Relaxed surfaces of Sn3Se3S3Be2Br4 (P2/m)

Miller indices refer to the conventional cell with roughly a = 6.5 Å, b = 11.2 Å, c = 12.5 Å, beta = 100.0°. A slab's termination, or an adsorbate's site, needn't be the most stable one. Unless it was free, the lattice is the bulk crystal's, which may come from another functional.

A (001) slab (4 Be, 8 Br, 6 S, 6 Se and 6 Sn atoms), relaxed in r2SCAN with the first 10 atoms held:
30
Lattice="6.4844 0 0 0 11.2297 0 0 0 23.4683" pbc="T T F"
S 3.237 1.87 10.183
S 3.231 5.615 10.181
S 3.237 9.36 10.183
Se 0.01 0 10.363
Se 0.004 3.742 10.363
Se 0.004 7.487 10.363
Br 4.429 0 13.922
Br 2.039 2.809 13.942
Br 2.039 8.421 13.942
Br 4.457 5.615 13.951
Se 2.16 0 7.143
Se 2.159 3.742 7.143
Se 2.159 7.487 7.143
S 5.416 1.871 7.321
S 5.414 5.615 7.321
S 5.416 9.358 7.321
Sn 4.325 0 8.752
Sn 1.084 1.871 8.752
Sn 4.324 3.743 8.752
Sn 1.082 5.615 8.751
Sn 4.324 7.487 8.752
Sn 1.084 9.359 8.752
Be 3.241 1.403 15.124
Be 3.246 4.211 15.128
Be 3.246 7.019 15.128
Be 3.241 9.827 15.124
Br 2.051 0 16.321
Br 4.443 2.803 16.313
Br 2.041 5.615 16.309
Br 4.443 8.427 16.313

A (10-3) slab (12 Be, 24 Br, 18 S, 18 Se and 18 Sn atoms), relaxed in r2SCAN with the first 43 atoms held:
90
Lattice="11.2297 0 0 0 21.4833 0 0 0 27.6344" pbc="T T F"
S 1.87 10.413 10.99
S 5.615 10.407 10.988
S 9.36 10.413 10.99
Br 2.809 16.899 11.101
Br 8.421 16.899 11.101
Br 0 18.811 12.534
Br 5.615 18.851 12.528
Se 0 7.736 12.796
Se 3.742 7.741 12.799
Se 7.487 7.741 12.799
Sn 0 10.439 12.787
Sn 3.742 10.439 12.787
Sn 7.488 10.439 12.787
Se 0 13.142 12.777
Se 3.742 13.137 12.774
Se 7.487 13.137 12.774
Br 5.615 2.027 13.045
Br 0 2.067 13.039
Br 2.809 3.979 14.472
Br 8.421 3.979 14.472
S 1.87 10.465 14.584
S 5.615 10.471 14.586
S 9.36 10.465 14.584
Be 1.405 2.307 14.71
Be 4.212 2.307 14.71
Be 7.018 2.307 14.71
Be 9.825 2.307 14.71
Sn 1.87 13.049 14.71
Sn 5.615 13.049 14.71
Sn 9.359 13.049 14.71
S 1.87 15.633 14.837
S 5.615 15.627 14.835
S 9.36 15.633 14.837
Br 2.809 0.635 14.948
Br 8.421 0.635 14.948
Br 0 2.547 16.382
Br 5.615 2.587 16.376
Se 0 12.956 16.644
Se 3.742 12.96 16.647
Se 7.487 12.96 16.647
Sn 0 15.659 16.634
Sn 3.742 15.659 16.634
Sn 7.488 15.659 16.634
S 1.873 4.684 7.341
S 9.357 4.684 7.341
S 5.615 4.67 7.354
Sn 0 5.365 8.808
Sn 3.741 5.364 8.815
Sn 7.488 5.364 8.815
Se 0 7.99 8.902
Se 3.742 7.988 8.903
Se 7.487 7.988 8.903
Br 0 18.324 9.194
Br 5.615 18.336 9.196
Br 2.799 20.245 10.626
Br 8.43 20.245 10.626
S 1.869 5.26 10.694
S 5.615 5.269 10.704
S 9.36 5.26 10.694
Sn 1.871 7.821 10.867
Sn 5.615 7.821 10.868
Sn 9.359 7.821 10.867
Be 1.402 18.568 10.863
Be 4.21 18.579 10.864
Be 7.02 18.579 10.864
Be 9.828 18.568 10.863
Br 5.615 6.726 16.565
Br 0 6.808 16.569
Se 3.741 18.339 16.634
Se 7.489 18.339 16.634
Se 0 18.353 16.652
Br 2.837 8.629 18.055
Br 8.392 8.629 18.055
Be 4.212 6.93 18.245
Be 7.017 6.93 18.245
Be 1.405 6.978 18.249
Be 9.824 6.978 18.249
Br 2.781 5.277 18.441
Br 8.448 5.277 18.441
S 1.871 15.638 18.466
S 5.615 15.639 18.466
S 9.359 15.638 18.466
Sn 1.869 18.141 18.648
Sn 5.615 18.143 18.633
Sn 9.361 18.141 18.648
Br 5.615 7.1 19.921
Br 0 7.189 19.92
Se 0 18.779 20.294
Se 3.746 18.814 20.266
Se 7.484 18.814 20.266

A (102) slab (12 Be, 24 Br, 18 S, 18 Se and 18 Sn atoms), relaxed in r2SCAN with the first 35 atoms held:
90
Lattice="11.2297 0 0 0 19.7832 0 0 0 26.9481" pbc="T T F"
Br 2.809 14.957 11.318
Br 8.421 14.957 11.318
Se 3.742 9.249 11.448
Se 7.487 9.249 11.448
Se 0 9.245 11.452
S 5.615 3.15 12.611
S 1.87 3.153 12.605
S 9.36 3.153 12.605
Br 0 13.117 12.843
Br 5.615 13.113 12.883
Sn 0 4.907 12.999
Sn 3.742 4.907 12.999
Sn 7.488 4.907 12.999
Be 1.405 14.798 12.999
Be 4.212 14.798 12.999
Be 7.018 14.798 12.999
Be 9.825 14.798 12.999
Br 5.615 16.483 13.116
Br 0 16.48 13.156
S 1.87 6.66 13.393
S 5.615 6.664 13.388
S 9.36 6.66 13.393
Se 0 0.569 14.547
Se 3.742 0.565 14.55
Se 7.487 0.565 14.55
Br 2.809 14.64 14.68
Br 8.421 14.64 14.68
Sn 1.87 2.427 15.088
Sn 5.615 2.427 15.088
Sn 9.359 2.427 15.088
Br 2.809 9.998 15.496
Br 8.421 9.998 15.496
Se 0 4.286 15.63
Se 3.742 4.29 15.626
Se 7.487 4.29 15.626
Br 2.771 19.255 7.499
Br 8.459 19.255 7.499
S 1.871 8.082 8.411
S 5.615 8.079 8.411
S 9.359 8.082 8.411
S 1.871 11.483 8.571
S 5.615 11.479 8.558
S 9.358 11.483 8.571
Sn 0 9.898 8.908
Sn 3.743 9.896 8.904
Sn 7.487 9.896 8.904
Br 0 17.493 9.149
Br 5.615 17.491 9.051
Br 5.615 1.079 9.189
Be 1.402 19.178 9.213
Be 4.211 19.174 9.15
Be 7.018 19.174 9.15
Be 9.827 19.178 9.213
Br 0 1.082 9.33
Se 0 5.507 10.37
Se 3.743 5.507 10.372
Se 7.486 5.507 10.372
Sn 1.871 7.364 10.882
Sn 5.615 7.365 10.88
Sn 9.359 7.364 10.882
Br 2.841 19.108 10.87
Br 8.388 19.108 10.87
S 5.615 17.947 16.679
S 1.868 17.95 16.674
S 9.361 17.95 16.674
Br 0 11.966 16.847
Br 5.615 11.982 16.874
Be 1.401 10.309 17.151
Be 4.211 10.321 17.159
Be 7.019 10.321 17.159
Be 9.829 10.309 17.151
Sn 0 19.716 17.171
Sn 3.743 19.714 17.172
Sn 7.487 19.714 17.172
Br 0 8.641 17.441
Br 5.615 8.657 17.458
S 1.873 1.678 17.571
S 5.615 1.676 17.573
S 9.357 1.678 17.571
Br 2.8 10.618 18.813
Br 8.43 10.618 18.813
Sn 1.872 17.125 19.037
Sn 5.615 17.115 19.034
Sn 9.357 17.125 19.037
Se 3.74 15.365 19.228
Se 7.489 15.365 19.228
Se 0 15.379 19.272
Se 0 19.011 19.755
Se 3.744 18.998 19.761
Se 7.486 18.998 19.761
